Relaxed structures from a DFT study of CH2CHCHC adsorbed on Pt(111)

They can include metastable forms and reference structures, such as a clean host or a free molecule. Learned potentials proposed many of the starting structures, and made any amorphous part.

A slab (C4H4Pt76), relaxed in rev-vdW-DF2 with the first 38 atoms held:
84
Lattice="12.1874 0 0 -6.0937 10.5546 0 0 0 25" pbc="T T F"
Pt 0 0 6
Pt 4.811 0.555 6
Pt 9.622 1.111 6
Pt 2.245 1.667 6
Pt 7.056 2.222 6
Pt -0.321 2.777 6
Pt 4.49 3.333 6
Pt 9.301 3.889 6
Pt 1.924 4.444 6
Pt 6.735 5 6
Pt -0.641 5.555 6
Pt 4.169 6.111 6
Pt -3.207 6.666 6
Pt 1.604 7.222 6
Pt 6.414 7.777 6
Pt -0.962 8.333 6
Pt 3.849 8.888 6
Pt -3.528 9.444 6
Pt 1.283 9.999 6
Pt 3.207 0.37 8.283
Pt 8.018 0.926 8.283
Pt 0.641 1.481 8.283
Pt 5.452 2.037 8.283
Pt 10.263 2.592 8.283
Pt 2.886 3.148 8.283
Pt 7.697 3.703 8.283
Pt 0.321 4.259 8.283
Pt 5.132 4.814 8.283
Pt -2.245 5.37 8.283
Pt 2.566 5.925 8.283
Pt 7.377 6.481 8.283
Pt 0 7.036 8.283
Pt 4.811 7.592 8.283
Pt -2.566 8.147 8.283
Pt 2.245 8.703 8.283
Pt -5.132 9.258 8.283
Pt -0.321 9.814 8.283
Pt 4.49 10.369 8.283
Pt 1.595 0.202 10.528
Pt 6.409 0.748 10.529
Pt 11.227 1.318 10.531
Pt 3.843 1.864 10.536
Pt 8.663 2.423 10.531
Pt 6.089 3.534 10.534
Pt 8.335 5.195 10.533
Pt -4.182 7.963 10.527
Pt 5.441 9.078 10.532
Pt -1.929 9.636 10.517
Pt 2.88 10.19 10.536
Pt 1.292 2.999 10.567
Pt -1.267 4.108 10.566
Pt 3.522 4.645 10.562
Pt 0.973 5.749 10.596
Pt 5.742 6.304 10.563
Pt -1.59 6.849 10.561
Pt 3.186 7.397 10.608
Pt 0.658 8.5 10.607
Pt -0.008 0.021 12.827
Pt 4.798 0.59 12.837
Pt 9.618 1.16 12.83
Pt 2.239 1.646 12.834
Pt 7.067 2.279 12.833
Pt -0.329 2.772 12.829
Pt 4.529 3.302 12.825
Pt 9.31 3.913 12.829
Pt 6.782 5.016 12.837
Pt -3.227 6.703 12.828
Pt 6.415 7.81 12.836
Pt -1.071 8.431 12.818
Pt 3.858 8.956 12.814
Pt -3.566 9.466 12.821
Pt 1.267 10.137 12.841
Pt 1.92 4.358 12.932
Pt 4.295 6.103 12.943
Pt -0.664 5.569 12.95
Pt 1.472 7.432 13.009
C 2.652 5.846 13.979
C -0.294 5.802 14.997
C 2.117 6.727 14.971
C 0.703 6.873 15.134
H 0.075 4.82 15.322
H -1.252 6.06 15.463
H 2.795 7.402 15.502
H 0.383 7.786 15.645

A slab (C4H4Pt76), relaxed in rev-vdW-DF2 with the first 38 atoms held:
84
Lattice="12.1874 0 0 -6.0937 10.5546 0 0 0 25" pbc="T T F"
Pt 0 0 6
Pt 4.811 0.555 6
Pt 9.622 1.111 6
Pt 2.245 1.667 6
Pt 7.056 2.222 6
Pt -0.321 2.777 6
Pt 4.49 3.333 6
Pt 9.301 3.889 6
Pt 1.924 4.444 6
Pt 6.735 5 6
Pt -0.641 5.555 6
Pt 4.169 6.111 6
Pt -3.207 6.666 6
Pt 1.604 7.222 6
Pt 6.414 7.777 6
Pt -0.962 8.333 6
Pt 3.849 8.888 6
Pt -3.528 9.444 6
Pt 1.283 9.999 6
Pt 3.207 0.37 8.283
Pt 8.018 0.926 8.283
Pt 0.641 1.481 8.283
Pt 5.452 2.037 8.283
Pt 10.263 2.592 8.283
Pt 2.886 3.148 8.283
Pt 7.697 3.703 8.283
Pt 0.321 4.259 8.283
Pt 5.132 4.814 8.283
Pt -2.245 5.37 8.283
Pt 2.566 5.925 8.283
Pt 7.377 6.481 8.283
Pt 0 7.036 8.283
Pt 4.811 7.592 8.283
Pt -2.566 8.147 8.283
Pt 2.245 8.703 8.283
Pt -5.132 9.258 8.283
Pt -0.321 9.814 8.283
Pt 4.49 10.369 8.283
Pt 3.86 1.844 10.55
Pt 8.651 2.39 10.536
Pt 6.1 3.518 10.53
Pt 3.536 4.639 10.536
Pt 8.359 5.17 10.531
Pt 0.965 5.747 10.533
Pt 5.79 6.314 10.529
Pt -1.594 6.832 10.537
Pt 3.223 7.427 10.535
Pt 0.64 8.521 10.536
Pt 2.876 10.188 10.538
Pt 1.62 0.176 10.563
Pt 6.369 0.73 10.594
Pt 11.243 1.294 10.575
Pt 1.286 2.969 10.561
Pt -1.253 4.029 10.588
Pt -4.146 7.966 10.555
Pt 5.478 9.12 10.589
Pt -1.922 9.629 10.572
Pt 9.603 1.101 12.826
Pt 2.21 1.863 12.776
Pt 7.046 2.22 12.844
Pt 4.529 3.391 12.815
Pt 9.301 3.862 12.837
Pt 1.937 4.555 12.832
Pt 6.751 4.995 12.822
Pt -0.631 5.542 12.848
Pt 4.191 6.153 12.827
Pt -3.188 6.607 12.83
Pt 1.629 7.254 12.836
Pt 6.424 7.757 12.829
Pt -0.914 8.279 12.827
Pt 3.87 8.909 12.838
Pt 1.289 10 12.848
Pt -3.527 9.313 12.909
Pt 0.049 0.024 12.981
Pt 4.84 0.547 13.045
Pt -0.374 2.774 13.053
C 3.085 0.316 13.98
C 2.2 1.103 14.781
C 0.721 0.8 14.877
C -0.092 2.044 15.026
H 2.612 1.83 15.494
H -1.083 1.88 15.464
H 0.44 2.886 15.497
H -5.655 10.495 15.508

A slab (C4H4Pt76), relaxed in rev-vdW-DF2 with the first 38 atoms held:
84
Lattice="12.1874 0 0 -6.0937 10.5546 0 0 0 25" pbc="T T F"
Pt 0 0 6
Pt 4.811 0.555 6
Pt 9.622 1.111 6
Pt 2.245 1.667 6
Pt 7.056 2.222 6
Pt -0.321 2.777 6
Pt 4.49 3.333 6
Pt 9.301 3.889 6
Pt 1.924 4.444 6
Pt 6.735 5 6
Pt -0.641 5.555 6
Pt 4.169 6.111 6
Pt -3.207 6.666 6
Pt 1.604 7.222 6
Pt 6.414 7.777 6
Pt -0.962 8.333 6
Pt 3.849 8.888 6
Pt -3.528 9.444 6
Pt 1.283 9.999 6
Pt 3.207 0.37 8.283
Pt 8.018 0.926 8.283
Pt 0.641 1.481 8.283
Pt 5.452 2.037 8.283
Pt 10.263 2.592 8.283
Pt 2.886 3.148 8.283
Pt 7.697 3.703 8.283
Pt 0.321 4.259 8.283
Pt 5.132 4.814 8.283
Pt -2.245 5.37 8.283
Pt 2.566 5.925 8.283
Pt 7.377 6.481 8.283
Pt 0 7.036 8.283
Pt 4.811 7.592 8.283
Pt -2.566 8.147 8.283
Pt 2.245 8.703 8.283
Pt -5.132 9.258 8.283
Pt -0.321 9.814 8.283
Pt 4.49 10.369 8.283
Pt 6.429 0.738 10.529
Pt 8.681 2.401 10.536
Pt 6.108 3.514 10.517
Pt 8.366 5.177 10.526
Pt 5.787 6.302 10.529
Pt -1.582 6.834 10.53
Pt 3.222 7.405 10.534
Pt -4.151 7.964 10.532
Pt 0.654 8.504 10.53
Pt -1.912 9.627 10.534
Pt 2.908 10.178 10.534
Pt 1.613 0.207 10.611
Pt 11.25 1.289 10.562
Pt 3.832 1.844 10.608
Pt 1.294 2.948 10.595
Pt -1.25 4.042 10.567
Pt 3.525 4.619 10.56
Pt 0.988 5.707 10.567
Pt 5.484 9.094 10.566
Pt 4.937 0.503 12.841
Pt 9.586 1.098 12.822
Pt 7.099 2.222 12.834
Pt 4.632 3.38 12.815
Pt 9.296 3.909 12.839
Pt 6.787 5.019 12.821
Pt -0.635 5.574 12.835
Pt 4.215 6.118 12.82
Pt -3.176 6.663 12.832
Pt 1.619 7.214 12.83
Pt 6.452 7.763 12.832
Pt -0.922 8.317 12.832
Pt 3.848 8.849 12.835
Pt -3.468 9.402 12.818
Pt 1.327 9.968 12.828
Pt -0.385 2.83 12.931
Pt 1.954 4.467 12.948
Pt 2.491 1.682 13.012
Pt 6.035 10.454 12.952
C 0.536 1.456 13.986
C 1.563 1.483 14.982
C 1.97 4.036 14.997
C 2.394 2.636 15.141
H 0.935 4.211 15.32
H 1.81 0.561 15.517
H 2.674 4.736 15.462
H 3.346 2.458 15.652

A slab (C4H4Pt76), relaxed in rev-vdW-DF2 with the first 38 atoms held:
84
Lattice="12.1874 0 0 -6.0937 10.5546 0 0 0 25" pbc="T T F"
Pt 0 0 6
Pt 4.811 0.555 6
Pt 9.622 1.111 6
Pt 2.245 1.667 6
Pt 7.056 2.222 6
Pt -0.321 2.777 6
Pt 4.49 3.333 6
Pt 9.301 3.889 6
Pt 1.924 4.444 6
Pt 6.735 5 6
Pt -0.641 5.555 6
Pt 4.169 6.111 6
Pt -3.207 6.666 6
Pt 1.604 7.222 6
Pt 6.414 7.777 6
Pt -0.962 8.333 6
Pt 3.849 8.888 6
Pt -3.528 9.444 6
Pt 1.283 9.999 6
Pt 3.207 0.37 8.283
Pt 8.018 0.926 8.283
Pt 0.641 1.481 8.283
Pt 5.452 2.037 8.283
Pt 10.263 2.592 8.283
Pt 2.886 3.148 8.283
Pt 7.697 3.703 8.283
Pt 0.321 4.259 8.283
Pt 5.132 4.814 8.283
Pt -2.245 5.37 8.283
Pt 2.566 5.925 8.283
Pt 7.377 6.481 8.283
Pt 0 7.036 8.283
Pt 4.811 7.592 8.283
Pt -2.566 8.147 8.283
Pt 2.245 8.703 8.283
Pt -5.132 9.258 8.283
Pt -0.321 9.814 8.283
Pt 4.49 10.369 8.283
Pt 6.403 0.734 10.527
Pt 8.653 2.403 10.524
Pt 6.083 3.52 10.53
Pt 3.519 4.62 10.535
Pt 8.341 5.183 10.531
Pt 0.954 5.716 10.537
Pt 5.77 6.306 10.528
Pt -1.608 6.832 10.534
Pt 3.2 7.397 10.53
Pt 0.629 8.502 10.533
Pt 2.876 10.173 10.532
Pt 1.596 0.177 10.594
Pt 11.23 1.273 10.596
Pt 3.829 1.847 10.55
Pt 1.274 2.929 10.583
Pt -1.27 4.031 10.57
Pt -4.165 7.977 10.567
Pt 5.455 9.097 10.59
Pt -1.939 9.618 10.553
Pt 4.856 0.55 12.818
Pt 9.502 1.116 12.81
Pt 7.022 2.238 12.826
Pt 4.505 3.347 12.833
Pt 9.271 3.88 12.826
Pt 1.925 4.452 12.826
Pt 6.733 4.996 12.825
Pt -0.659 5.55 12.834
Pt 4.156 6.103 12.827
Pt -3.211 6.634 12.841
Pt 1.578 7.193 12.83
Pt 6.395 7.725 12.827
Pt -0.946 8.3 12.842
Pt 3.766 8.838 12.832
Pt 1.251 9.971 12.83
Pt 2.294 1.711 12.939
Pt -0.354 2.809 12.973
Pt -3.468 9.366 12.953
Pt 5.906 10.536 13.02
C 1.747 0.184 14.033
C -0.217 2.398 15.024
C -5.371 10.544 15.019
C -0.325 0.944 15.18
H 0.761 2.797 15.324
H -1.047 2.933 15.5
H -5.415 9.592 15.555
H 10.965 0.566 15.682
